Relaxed structures from a DFT study of the MnP-type NiSi(010) / C11b MoSi2(110) junction

They can include metastable forms and reference structures, such as a clean host or a free molecule. Learned potentials proposed many of the starting structures, and made any amorphous part.

The stack (Mo40Ni71Si151), relaxed in r2SCAN under constraints:
262
Lattice="11.7924 0 0 1.2675 12.0417 0 0 0 35" pbc="T T F"
Si 10.081 0.249 6.5
Ni 6.314 0.539 6.5
Si 1.489 0.639 6.5
Ni 3.729 1.165 6.5
Si 5.617 2.657 6.5
Ni 1.851 2.948 6.5
Si 8.818 3.047 6.5
Ni 11.057 3.574 6.5
Si 1.154 5.066 6.5
Ni 9.18 5.356 6.5
Si 4.354 5.455 6.5
Ni 6.594 5.982 6.5
Si 8.483 7.474 6.5
Ni 4.716 7.764 6.5
Si 11.683 7.864 6.5
Ni 2.131 8.39 6.5
Si 4.019 9.882 6.5
Ni 12.045 10.173 6.5
Si 7.22 10.272 6.5
Ni 9.459 10.799 6.5
Ni 0.001 0.012 8.177
Si 8.027 0.302 8.177
Ni 9.915 1.794 8.177
Si 0.362 2.321 8.177
Ni 7.329 2.421 8.177
Si 3.563 2.711 8.177
Ni 5.452 4.203 8.177
Si 7.691 4.73 8.177
Ni 2.866 4.829 8.177
Si 10.892 5.119 8.177
Ni 0.988 6.611 8.177
Si 3.228 7.138 8.177
Ni 10.195 7.237 8.177
Si 6.429 7.527 8.177
Ni 8.317 9.019 8.177
Si 10.557 9.546 8.177
Ni 5.731 9.646 8.177
Si 1.965 9.936 8.177
Ni 3.854 11.428 8.177
Si 6.093 11.955 8.177
Si 10.081 0.249 9.855
Ni 6.314 0.539 9.855
Si 1.489 0.639 9.855
Ni 3.729 1.165 9.855
Si 5.617 2.657 9.855
Ni 1.851 2.948 9.855
Si 8.818 3.047 9.855
Ni 11.057 3.574 9.855
Si 1.154 5.066 9.855
Ni 9.18 5.356 9.855
Si 4.354 5.455 9.855
Ni 6.594 5.982 9.855
Si 8.483 7.474 9.855
Ni 4.716 7.764 9.855
Si 11.683 7.864 9.855
Ni 2.131 8.39 9.855
Si 4.019 9.882 9.855
Ni 12.045 10.173 9.855
Si 7.22 10.272 9.855
Ni 9.459 10.799 9.855
Ni 11.794 0.027 11.536
Si 8.05 0.311 11.512
Ni 9.909 1.788 11.529
Si 0.372 2.327 11.546
Ni 7.33 2.429 11.539
Si 3.542 2.709 11.54
Ni 5.453 4.208 11.521
Si 7.707 4.74 11.547
Ni 2.862 4.828 11.507
Si 10.863 5.117 11.533
Ni 0.977 6.615 11.532
Si 3.228 7.133 11.521
Ni 10.192 7.246 11.543
Si 6.45 7.527 11.525
Ni 8.313 9.007 11.546
Si 10.58 9.537 11.524
Ni 5.727 9.638 11.51
Si 1.969 9.958 11.522
Ni 3.849 11.445 11.533
Si 6.081 11.936 11.514
Ni 6.313 0.526 13.139
Ni 9.458 10.748 13.143
Si 10.109 0.254 13.244
Si 1.495 0.656 13.241
Ni 3.737 1.177 13.227
Si 5.599 2.662 13.192
Si 8.822 3.035 13.226
Ni 11.034 3.552 13.197
Si 1.102 5.016 13.154
Si 4.363 5.469 13.188
Ni 6.613 5.988 13.212
Si 8.489 7.476 13.245
Ni 4.749 7.761 13.16
Si 11.676 7.904 13.216
Ni 2.151 8.422 13.179
Si 4.055 9.867 13.177
Si 7.196 10.223 13.23
Ni 12.065 10.181 13.24
Ni 1.842 2.936 13.268
Ni 9.193 5.358 13.263
Si 7.982 0.192 14.746
Ni 0.979 6.605 14.692
Ni 2.844 4.883 14.815
Si 3.193 7.185 14.81
Ni 3.892 11.391 14.83
Si 6.13 11.947 14.808
Ni 0.071 0.018 14.887
Ni 9.825 1.752 14.932
Ni 7.301 2.419 14.862
Si 3.55 2.749 14.899
Ni 5.454 4.182 14.889
Si 7.674 4.743 14.877
Ni 10.233 7.301 14.928
Ni 8.287 8.995 14.934
Si 10.514 9.587 14.927
Si 2.011 9.925 14.888
Si 12.011 2.38 14.967
Si 11.002 5.102 14.957
Si 6.393 7.419 14.997
Ni 5.741 9.609 14.975
Ni 6.489 0.444 16.406
Si 1.684 3.744 16.423
Si 4.332 5.414 16.432
Ni 9.255 5.47 16.382
Si 5.531 2.488 16.482
Si 8.821 3.243 16.525
Si 11.883 7.592 16.483
Ni 4.688 7.682 16.492
Si 3.995 9.811 16.532
Si 12.004 10.788 16.567
Si 1.758 0.468 16.7
Ni 6.609 5.678 16.737
Si 8.279 7.46 16.657
Si 7.209 10.225 16.67
Si 8.949 0.828 16.814
Ni 11.079 3.7 16.83
Ni 9.535 10.64 16.847
Ni 2.35 6.609 16.93
Ni 11.362 1.188 17.005
Ni 1.818 9.063 17.012
Ni 5.311 11.765 16.971
Ni 3.339 2.122 17.073
Si 9.653 6.888 18.631
Si 5.322 8.465 18.643
Si 6.314 3.977 18.709
Si 11.352 5.024 18.7
Si 8.54 11.598 18.727
Mo 5.537 1.493 18.799
Si 8.051 1.987 18.767
Si 10.598 2.45 18.814
Mo 1.281 2.948 18.777
Si 3.793 3.552 18.789
Mo 8.828 4.418 18.785
Si 2.035 5.383 18.808
Mo 4.562 5.964 18.793
Si 7.059 6.548 18.805
Si 2.849 7.945 18.796
Mo 7.885 8.949 18.791
Si 10.374 9.383 18.782
Si 0.543 0.351 18.875
Si 3.078 0.888 18.913
Mo 12.129 7.45 18.857
Si 12.84 10.012 18.887
Mo 3.561 10.507 18.874
Si 6.089 10.846 18.872
Mo 11.112 11.908 18.877
Si 6.805 1.699 21.036
Mo 9.334 2.186 21.034
Si 11.846 2.697 21.037
Si 2.539 3.198 21.024
Mo 5.068 3.705 21.018
Si 7.593 4.202 21.012
Si 10.075 4.701 21.004
Mo 0.801 5.192 21.036
Si 3.325 5.706 21.037
Si 5.818 6.209 21.034
Mo 8.336 6.704 21.019
Si 10.849 7.199 21.039
Mo 4.077 8.212 21.032
Si 6.603 8.707 21.019
Si 9.085 9.21 21.023
Mo 7.334 11.229 21.034
Si 9.846 11.712 21.046
Si 11.067 0.184 21.094
Mo 1.803 0.694 21.057
Si 4.336 1.2 21.058
Si 1.567 7.706 21.056
Mo 11.598 9.702 21.07
Si 2.325 10.208 21.088
Si 4.818 10.708 21.072
Si 0.562 0.439 23.33
Si 3.05 0.942 23.322
Mo 5.574 1.439 23.31
Si 8.094 1.942 23.308
Si 10.57 2.446 23.306
Mo 1.308 2.942 23.31
Si 3.832 3.45 23.3
Si 6.311 3.95 23.302
Mo 8.833 4.447 23.303
Si 11.353 4.949 23.306
Si 2.043 5.45 23.304
Mo 4.572 5.953 23.307
Si 7.1 6.453 23.292
Si 9.573 6.952 23.304
Mo 12.097 7.452 23.314
Si 2.836 7.956 23.307
Si 5.317 8.457 23.308
Mo 7.833 8.964 23.304
Si 10.353 9.459 23.316
Si 12.837 9.959 23.322
Mo 3.574 10.471 23.318
Si 6.102 10.971 23.31
Si 8.578 11.47 23.316
Mo 11.097 11.974 23.32
Si 11.074 0.182 25.574
Mo 1.805 0.685 25.574
Si 4.329 1.187 25.574
Si 6.81 1.688 25.574
Mo 9.334 2.19 25.574
Si 11.858 2.692 25.574
Si 2.546 3.193 25.574
Mo 5.07 3.695 25.574
Si 7.594 4.197 25.574
Si 10.075 4.698 25.574
Mo 0.807 5.2 25.574
Si 3.331 5.702 25.574
Si 5.811 6.203 25.574
Mo 8.335 6.705 25.574
Si 10.859 7.207 25.574
Si 1.548 7.709 25.574
Mo 4.072 8.211 25.574
Si 6.595 8.713 25.574
Si 9.076 9.214 25.574
Mo 11.6 9.716 25.574
Si 2.332 10.218 25.574
Si 4.813 10.719 25.574
Mo 7.337 11.221 25.574
Si 9.86 11.723 25.574
Si 0.565 0.434 27.84
Si 3.046 0.935 27.84
Mo 5.57 1.437 27.84
Si 8.094 1.939 27.84
Si 10.574 2.44 27.84
Mo 1.306 2.942 27.84
Si 3.83 3.444 27.84
Si 6.311 3.946 27.84
Mo 8.835 4.448 27.84
Si 11.359 4.95 27.84
Si 2.047 5.451 27.84
Mo 4.571 5.953 27.84
Si 7.095 6.455 27.84
Si 9.576 6.956 27.84
Mo 12.1 7.458 27.84
Si 2.831 7.96 27.84
Si 5.312 8.461 27.84
Mo 7.836 8.963 27.84
Si 10.36 9.465 27.84
Si 1.048 9.966 27.84
Mo 3.572 10.468 27.84
Si 6.096 10.97 27.84
Si 8.577 11.472 27.84
Mo 11.101 11.974 27.84

The stack (Mo40Ni71Si151), relaxed in r2SCAN under constraints:
262
Lattice="11.7924 0 0 1.2675 12.0417 0 0 0 35" pbc="T T F"
Si 10.081 0.249 6.5
Ni 6.314 0.539 6.5
Si 1.489 0.639 6.5
Ni 3.729 1.165 6.5
Si 5.617 2.657 6.5
Ni 1.851 2.948 6.5
Si 8.818 3.047 6.5
Ni 11.057 3.574 6.5
Si 1.154 5.066 6.5
Ni 9.18 5.356 6.5
Si 4.354 5.455 6.5
Ni 6.594 5.982 6.5
Si 8.483 7.474 6.5
Ni 4.716 7.764 6.5
Si 11.683 7.864 6.5
Ni 2.131 8.39 6.5
Si 4.019 9.882 6.5
Ni 12.045 10.173 6.5
Si 7.22 10.272 6.5
Ni 9.459 10.799 6.5
Ni 0.001 0.012 8.177
Si 8.027 0.302 8.177
Ni 9.915 1.794 8.177
Si 0.362 2.321 8.177
Ni 7.329 2.421 8.177
Si 3.563 2.711 8.177
Ni 5.452 4.203 8.177
Si 7.691 4.73 8.177
Ni 2.866 4.829 8.177
Si 10.892 5.119 8.177
Ni 0.988 6.611 8.177
Si 3.228 7.138 8.177
Ni 10.195 7.237 8.177
Si 6.429 7.527 8.177
Ni 8.317 9.019 8.177
Si 10.557 9.546 8.177
Ni 5.731 9.646 8.177
Si 1.965 9.936 8.177
Ni 3.854 11.428 8.177
Si 6.093 11.955 8.177
Si 10.081 0.249 9.855
Ni 6.314 0.539 9.855
Si 1.489 0.639 9.855
Ni 3.729 1.165 9.855
Si 5.617 2.657 9.855
Ni 1.851 2.948 9.855
Si 8.818 3.047 9.855
Ni 11.057 3.574 9.855
Si 1.154 5.066 9.855
Ni 9.18 5.356 9.855
Si 4.354 5.455 9.855
Ni 6.594 5.982 9.855
Si 8.483 7.474 9.855
Ni 4.716 7.764 9.855
Si 11.683 7.864 9.855
Ni 2.131 8.39 9.855
Si 4.019 9.882 9.855
Ni 12.045 10.173 9.855
Si 7.22 10.272 9.855
Ni 9.459 10.799 9.855
Ni 0.007 0.03 11.541
Si 8.032 0.306 11.507
Ni 9.901 1.799 11.536
Ni 7.306 2.411 11.513
Si 3.55 2.712 11.535
Ni 5.428 4.195 11.546
Si 7.674 4.703 11.508
Ni 2.855 4.835 11.517
Si 10.906 5.115 11.549
Ni 0.994 6.619 11.538
Si 3.238 7.14 11.534
Ni 10.197 7.237 11.519
Si 6.453 7.523 11.523
Ni 8.32 9.005 11.527
Si 10.581 9.524 11.515
Ni 5.738 9.642 11.52
Si 1.984 9.954 11.52
Ni 3.86 11.446 11.521
Si 6.088 11.946 11.523
Si 0.338 2.352 11.551
Ni 9.152 5.345 13.138
Ni 9.452 10.739 13.127
Si 10.076 0.214 13.189
Ni 6.309 0.508 13.164
Si 1.514 0.651 13.215
Ni 3.733 1.187 13.239
Si 5.602 2.638 13.213
Ni 1.83 2.971 13.202
Si 8.772 3.015 13.224
Si 1.131 5.086 13.242
Si 4.339 5.479 13.213
Ni 6.628 5.968 13.195
Si 8.514 7.477 13.244
Ni 4.78 7.761 13.171
Si 11.702 7.9 13.198
Ni 2.174 8.441 13.2
Si 4.064 9.881 13.194
Si 7.215 10.213 13.225
Ni 12.079 10.175 13.188
Ni 11.024 3.621 13.283
Si 8.004 0.17 14.782
Ni 9.829 1.704 14.818
Ni 5.465 4.241 14.82
Ni 1.068 6.744 14.802
Si 3.291 7.222 14.837
Si 6.108 11.962 14.834
Ni 0.052 0.023 14.857
Si 0.262 2.324 14.873
Ni 7.266 2.365 14.873
Si 3.505 2.796 14.891
Si 7.717 4.639 14.897
Ni 2.823 4.935 14.923
Ni 10.298 7.35 14.916
Ni 5.78 9.57 14.927
Si 10.473 9.636 14.91
Si 2.08 9.952 14.909
Ni 3.898 11.393 14.871
Si 6.472 7.351 14.98
Ni 8.28 8.945 15
Si 10.33 5.032 15.084
Si 1.658 0.767 16.432
Si 0.823 5.185 16.384
Si 11.976 10.748 16.42
Ni 6.389 0.639 16.469
Si 5.493 2.721 16.543
Si 8.556 7.163 16.454
Ni 4.838 7.636 16.458
Si 7.194 10.382 16.545
Si 10.458 2.959 16.646
Si 11.838 8.03 16.573
Si 4.103 9.788 16.638
Si 8.584 1.351 16.74
Si 4.361 5.322 16.659
Ni 6.632 5.701 16.765
Ni 9.479 10.888 16.813
Ni 1.024 3.029 16.92
Ni 8.873 4.58 16.917
Ni 2.474 6.735 16.981
Ni 5.154 11.933 17.009
Ni 3.349 2.307 17.081
Ni 10.612 6.226 17.13
Ni 1.889 9.172 17.076
Si 6.763 1.84 18.66
Si 5.736 6.554 18.694
Si 9.022 9.368 18.715
Si 2.47 3.441 18.833
Mo 5.035 3.894 18.784
Si 7.532 4.342 18.771
Si 6.561 8.868 18.839
Mo 11.54 9.972 18.81
Si 2.241 10.562 18.823
Mo 7.288 11.339 18.841
Si 11.049 0.404 18.873
Mo 1.747 0.908 18.875
Si 4.291 1.319 18.867
Mo 9.284 2.364 18.877
Si 11.763 2.858 18.896
Si 10.062 4.849 18.898
Mo 0.78 5.337 18.884
Si 3.274 5.79 18.874
Mo 8.286 6.916 18.851
Si 10.76 7.549 18.882
Si 1.536 7.835 18.894
Mo 3.982 8.432 18.862
Si 4.791 10.809 18.905
Si 9.817 11.924 18.868
Si 6.26 4.145 21.037
Mo 9.777 0.133 21.1
Si 0.511 0.635 21.106
Si 3.008 1.132 21.086
Mo 5.52 1.624 21.057
Si 8.022 2.132 21.095
Si 10.527 2.632 21.129
Mo 1.264 3.14 21.095
Si 3.794 3.631 21.061
Mo 8.781 4.632 21.073
Si 11.305 5.158 21.095
Si 2.004 5.651 21.102
Mo 4.528 6.146 21.059
Si 7.032 6.637 21.054
Si 9.523 7.146 21.085
Mo 12.046 7.672 21.072
Si 2.779 8.162 21.086
Si 5.261 8.65 21.083
Mo 7.791 9.155 21.085
Si 10.291 9.679 21.065
Si 12.783 10.173 21.062
Mo 3.513 10.67 21.084
Si 6.051 11.15 21.094
Si 8.525 11.662 21.079
Si 4.284 1.382 23.339
Mo 5.023 3.89 23.342
Si 7.537 4.393 23.347
Si 3.289 5.9 23.342
Si 5.764 6.398 23.345
Mo 8.286 6.898 23.347
Si 6.55 8.904 23.343
Mo 11.55 9.91 23.349
Si 11.023 0.376 23.361
Mo 1.756 0.88 23.355
Si 6.755 1.883 23.353
Mo 9.278 2.387 23.353
Si 11.811 2.891 23.364
Si 2.504 3.39 23.352
Si 10.022 4.897 23.351
Mo 0.757 5.404 23.351
Si 10.807 7.409 23.355
Si 1.499 7.91 23.355
Mo 4.024 8.406 23.351
Si 9.027 9.409 23.35
Si 2.279 10.414 23.354
Si 4.761 10.915 23.355
Mo 7.286 11.419 23.352
Si 9.807 11.917 23.358
Mo 9.784 0.129 25.615
Si 0.516 0.631 25.615
Si 2.997 1.132 25.615
Mo 5.521 1.634 25.615
Si 8.044 2.136 25.615
Si 10.525 2.638 25.615
Mo 1.257 3.14 25.615
Si 3.781 3.642 25.615
Si 6.262 4.143 25.615
Mo 8.786 4.645 25.615
Si 11.309 5.147 25.615
Si 1.998 5.648 25.615
Mo 4.522 6.15 25.615
Si 7.046 6.652 25.615
Si 9.527 7.153 25.615
Mo 12.05 7.655 25.615
Si 2.782 8.157 25.615
Si 5.263 8.658 25.615
Mo 7.787 9.16 25.615
Si 10.311 9.663 25.615
Si 12.792 10.164 25.615
Mo 3.523 10.666 25.615
Si 6.047 11.168 25.615
Si 8.528 11.669 25.615
Si 11.025 0.38 27.881
Mo 1.756 0.882 27.881
Si 4.28 1.384 27.881
Si 6.761 1.885 27.881
Mo 9.285 2.387 27.881
Si 11.809 2.889 27.881
Si 2.497 3.39 27.881
Mo 5.021 3.892 27.881
Si 7.545 4.394 27.881
Si 10.026 4.895 27.881
Mo 0.758 5.397 27.881
Si 3.281 5.9 27.881
Si 5.762 6.401 27.881
Mo 8.286 6.903 27.881
Si 10.81 7.405 27.881
Si 1.499 7.906 27.881
Mo 4.022 8.408 27.881
Si 6.546 8.91 27.881
Si 9.027 9.411 27.881
Mo 11.551 9.913 27.881
Si 2.283 10.415 27.881
Si 4.764 10.916 27.881
Mo 7.287 11.418 27.881
Si 9.811 11.92 27.881

The stack (Mo40Ni71Si151), relaxed in r2SCAN under constraints:
262
Lattice="11.7924 0 0 1.2675 12.0417 0 0 0 35" pbc="T T F"
Si 10.081 0.249 6.5
Ni 6.314 0.539 6.5
Si 1.489 0.639 6.5
Ni 3.729 1.165 6.5
Si 5.617 2.657 6.5
Ni 1.851 2.948 6.5
Si 8.818 3.047 6.5
Ni 11.057 3.574 6.5
Si 1.154 5.066 6.5
Ni 9.18 5.356 6.5
Si 4.354 5.455 6.5
Ni 6.594 5.982 6.5
Si 8.483 7.474 6.5
Ni 4.716 7.764 6.5
Si 11.683 7.864 6.5
Ni 2.131 8.39 6.5
Si 4.019 9.882 6.5
Ni 12.045 10.173 6.5
Si 7.22 10.272 6.5
Ni 9.459 10.799 6.5
Ni 0.001 0.012 8.177
Si 8.027 0.302 8.177
Ni 9.915 1.794 8.177
Si 0.362 2.321 8.177
Ni 7.329 2.421 8.177
Si 3.563 2.711 8.177
Ni 5.452 4.203 8.177
Si 7.691 4.73 8.177
Ni 2.866 4.829 8.177
Si 10.892 5.119 8.177
Ni 0.988 6.611 8.177
Si 3.228 7.138 8.177
Ni 10.195 7.237 8.177
Si 6.429 7.527 8.177
Ni 8.317 9.019 8.177
Si 10.557 9.546 8.177
Ni 5.731 9.646 8.177
Si 1.965 9.936 8.177
Ni 3.854 11.428 8.177
Si 6.093 11.955 8.177
Si 10.081 0.249 9.855
Ni 6.314 0.539 9.855
Si 1.489 0.639 9.855
Ni 3.729 1.165 9.855
Si 5.617 2.657 9.855
Ni 1.851 2.948 9.855
Si 8.818 3.047 9.855
Ni 11.057 3.574 9.855
Si 1.154 5.066 9.855
Ni 9.18 5.356 9.855
Si 4.354 5.455 9.855
Ni 6.594 5.982 9.855
Si 8.483 7.474 9.855
Ni 4.716 7.764 9.855
Si 11.683 7.864 9.855
Ni 2.131 8.39 9.855
Si 4.019 9.882 9.855
Ni 12.045 10.173 9.855
Si 7.22 10.272 9.855
Ni 9.459 10.799 9.855
Ni 0.006 0.018 11.538
Si 8.023 0.291 11.524
Si 0.362 2.318 11.54
Ni 7.315 2.415 11.511
Si 3.544 2.703 11.543
Ni 5.437 4.192 11.543
Si 7.694 4.713 11.51
Ni 2.857 4.827 11.504
Si 10.901 5.12 11.53
Ni 0.984 6.614 11.543
Si 3.23 7.145 11.527
Ni 10.2 7.244 11.531
Si 6.454 7.546 11.506
Ni 8.324 9.018 11.533
Si 10.572 9.549 11.535
Ni 5.738 9.657 11.519
Si 1.965 9.94 11.529
Ni 3.843 11.444 11.532
Si 6.08 11.964 11.534
Ni 9.907 1.786 11.553
Ni 6.631 5.985 13.15
Si 10.062 0.183 13.173
Ni 6.327 0.531 13.174
Si 5.586 2.631 13.203
Ni 1.832 2.928 13.229
Si 8.783 3.062 13.184
Ni 11.054 3.577 13.222
Si 1.152 5.031 13.197
Ni 9.199 5.349 13.18
Si 4.353 5.505 13.166
Si 8.516 7.47 13.228
Ni 4.774 7.777 13.162
Si 11.669 7.865 13.233
Ni 2.133 8.405 13.213
Si 4.044 9.873 13.172
Ni 12.072 10.16 13.219
Si 7.214 10.251 13.219
Ni 9.451 10.77 13.213
Si 1.458 0.635 13.277
Ni 3.715 1.186 13.253
Ni 9.856 1.754 14.728
Ni 5.478 4.256 14.76
Si 7.699 4.708 14.844
Ni 1.005 6.607 14.799
Si 3.265 7.214 14.811
Ni 3.89 11.376 14.836
Si 6.112 11.987 14.833
Si 8.013 0.212 14.948
Ni 7.307 2.396 14.876
Ni 2.903 4.929 14.867
Si 6.484 7.388 14.933
Si 10.481 9.508 14.853
Ni 5.77 9.593 14.908
Si 2.111 9.948 14.891
Ni 11.759 0.032 15.001
Si 12.038 2.383 14.986
Si 3.476 2.775 14.966
Si 10.759 5.041 14.992
Ni 10.262 7.24 14.999
Ni 8.287 8.976 14.956
Si 1.1 4.968 16.336
Si 1.782 0.682 16.428
Ni 4.849 7.599 16.396
Si 11.999 10.377 16.391
Ni 6.341 0.599 16.461
Si 5.653 2.755 16.495
Si 8.897 2.96 16.453
Si 8.495 7.394 16.511
Si 7.252 10.362 16.501
Ni 9.057 5.207 16.606
Si 4.442 5.28 16.62
Si 4.127 9.713 16.631
Si 9.897 0.581 16.67
Ni 6.67 5.734 16.727
Si 11.933 7.585 16.731
Ni 9.593 10.774 16.823
Ni 1.406 2.861 16.874
Ni 2.522 6.648 16.949
Ni 10.995 3.777 16.959
Ni 1.94 9.049 17.031
Ni 5.219 11.733 16.974
Ni 3.616 2.108 17.098
Si 6.916 1.734 18.557
Si 7.696 4.285 18.639
Mo 5.173 3.823 18.743
Si 10.142 4.888 18.748
Si 5.825 6.444 18.706
Si 9.153 9.239 18.727
Si 11.218 0.228 18.824
Mo 9.454 2.168 18.769
Si 11.948 2.671 18.793
Si 2.641 3.311 18.798
Mo 0.884 5.277 18.828
Si 3.377 5.69 18.845
Si 10.87 7.281 18.819
Mo 4.082 8.307 18.843
Si 6.652 8.77 18.82
Mo 11.652 9.788 18.813
Si 2.358 10.409 18.804
Mo 7.402 11.209 18.806
Si 9.888 11.823 18.836
Mo 1.908 0.749 18.863
Si 4.461 1.145 18.862
Mo 8.37 6.821 18.854
Si 1.646 7.741 18.906
Si 4.901 10.676 18.9
Mo 9.904 0 21.034
Mo 5.659 1.505 21.017
Si 8.165 2.016 20.992
Si 10.652 2.518 21.034
Mo 1.387 3.016 21.034
Si 3.925 3.509 21.021
Si 6.396 4.022 20.979
Mo 8.91 4.508 21.002
Si 11.413 5.013 21.029
Mo 4.641 6.025 21.03
Si 7.146 6.515 21.032
Mo 12.157 7.532 21.044
Si 10.407 9.538 21.038
Si 1.11 10.038 21.037
Si 8.65 11.537 21.044
Si 0.638 0.509 21.072
Si 3.144 1.007 21.057
Si 2.116 5.516 21.06
Si 9.632 7.028 21.068
Si 2.894 8.031 21.075
Si 5.377 8.524 21.062
Mo 7.902 9.036 21.061
Mo 3.632 10.533 21.063
Si 6.174 11.026 21.071
Si 11.14 0.253 23.314
Mo 1.877 0.755 23.313
Si 4.411 1.26 23.299
Si 6.888 1.76 23.305
Mo 9.404 2.259 23.301
Si 11.928 2.763 23.309
Si 2.623 3.262 23.306
Mo 5.147 3.763 23.297
Si 7.664 4.263 23.29
Si 10.14 4.764 23.295
Mo 0.874 5.271 23.307
Si 3.405 5.77 23.307
Si 5.882 6.267 23.31
Mo 8.405 6.768 23.309
Si 10.925 7.276 23.321
Si 1.614 7.778 23.319
Mo 4.143 8.278 23.32
Si 6.667 8.779 23.312
Si 9.146 9.285 23.315
Mo 11.668 9.785 23.313
Si 2.395 10.287 23.322
Si 4.882 10.79 23.321
Mo 7.408 11.297 23.315
Si 9.931 11.795 23.309
Mo 9.903 0.002 25.573
Si 0.634 0.504 25.573
Si 3.115 1.005 25.573
Mo 5.639 1.507 25.573
Si 8.163 2.009 25.573
Si 10.644 2.51 25.573
Mo 1.375 3.012 25.573
Si 3.899 3.514 25.573
Si 6.38 4.015 25.573
Mo 8.904 4.517 25.573
Si 11.428 5.019 25.573
Si 2.117 5.52 25.573
Mo 4.64 6.022 25.573
Si 7.164 6.525 25.573
Si 9.645 7.026 25.573
Mo 12.169 7.528 25.573
Si 2.901 8.03 25.573
Si 5.382 8.531 25.573
Mo 7.905 9.033 25.573
Si 10.429 9.535 25.573
Si 1.118 10.036 25.573
Mo 3.642 10.538 25.573
Si 6.166 11.04 25.573
Si 8.647 11.541 25.573
Si 11.143 0.252 27.84
Mo 1.875 0.754 27.84
Si 4.399 1.256 27.84
Si 6.88 1.757 27.84
Mo 9.403 2.259 27.84
Si 11.927 2.761 27.84
Si 2.616 3.263 27.84
Mo 5.14 3.765 27.84
Si 7.664 4.267 27.84
Si 10.145 4.768 27.84
Mo 0.876 5.27 27.84
Si 3.4 5.772 27.84
Si 5.881 6.273 27.84
Mo 8.405 6.775 27.84
Si 10.929 7.277 27.84
Si 1.617 7.778 27.84
Mo 4.141 8.28 27.84
Si 6.665 8.782 27.84
Si 9.146 9.283 27.84
Mo 11.67 9.785 27.84
Si 2.401 10.288 27.84
Si 4.882 10.789 27.84
Mo 7.406 11.291 27.84
Si 9.93 11.793 27.84
